Relaxed structures: TiNbGa6

One point defect at a time was put into TiNbGa6: Ti-on-Ga antisite (next to 8 Ga and 4 Ti); Nb vacancy. The perfect cell has 32 atoms. Its lattice was held, and the atoms relaxed.

A neutral Ti-on-Ga antisite (next to 8 Ga and 4 Ti) in TiNbGa6 (P4/mmm), 32-atom cell, relaxed in r2SCAN:
{"group": "I4/mmm", "cell": {"a": 7.541, "c": 17.5}, "sites": [["Ga", "2b", 0, 0, 0.5], ["Ga", "4c", 0, 0.5, 0], ["Ga", "8f", 0.25, 0.25, 0.25], ["Ga", "16n", 0, 0.2486, 0.3758], ["Ga", "16n", 0, 0.2502, 0.1206], ["Nb", "4d", 0, 0.5, 0.25], ["Nb", "4e", 0, 0, 0.2477], ["Ti", "2a", 0, 0, 0], ["Ti", "8h", 0.2417, 0.2417, 0.5]]}

A neutral Ti-on-Ga antisite (next to 8 Ga and 4 Ti) in TiNbGa6 (P4/mmm), 32-atom cell, relaxed in PBEsol:
{"group": "I4/mmm", "cell": {"a": 7.507, "c": 17.4}, "sites": [["Ga", "2a", 0, 0, 0], ["Ga", "4c", 0, 0.5, 0], ["Ga", "8f", 0.25, 0.25, 0.25], ["Ga", "16n", 0, 0.2488, 0.124], ["Ga", "16n", 0, 0.25, 0.3793], ["Nb", "4d", 0, 0.5, 0.25], ["Nb", "4e", 0, 0, 0.252], ["Ti", "2b", 0, 0, 0.5], ["Ti", "8h", 0.2424, 0.2424, 0]]}

A neutral Nb vacancy in TiNbGa6 (P4/mmm), 32-atom cell, relaxed in r2SCAN:
{"group": "I4/mmm", "cell": {"a": 7.541, "c": 17.5}, "sites": [["Ga", "4d", 0, 0.5, 0.25], ["Ga", "4e", 0, 0, 0.2575], ["Ga", "8h", 0.2353, 0.2353, 0.5], ["Ga", "16n", 0, 0.2468, 0.1258], ["Ga", "16n", 0, 0.2555, 0.3736], ["Nb", "2a", 0, 0, 0], ["Nb", "4c", 0, 0.5, 0], ["Ti", "8f", 0.25, 0.25, 0.25]]}

A neutral Nb vacancy in TiNbGa6 (P4/mmm), 32-atom cell, relaxed in PBEsol:
{"group": "I4/mmm", "cell": {"a": 7.507, "c": 17.4}, "sites": [["Ga", "4d", 0, 0.5, 0.25], ["Ga", "4e", 0, 0, 0.2447], ["Ga", "8h", 0.2342, 0.2342, 0], ["Ga", "16n", 0, 0.2471, 0.3746], ["Ga", "16n", 0, 0.255, 0.1269], ["Nb", "2b", 0, 0, 0.5], ["Nb", "4c", 0, 0.5, 0], ["Ti", "8f", 0.25, 0.25, 0.25]]}
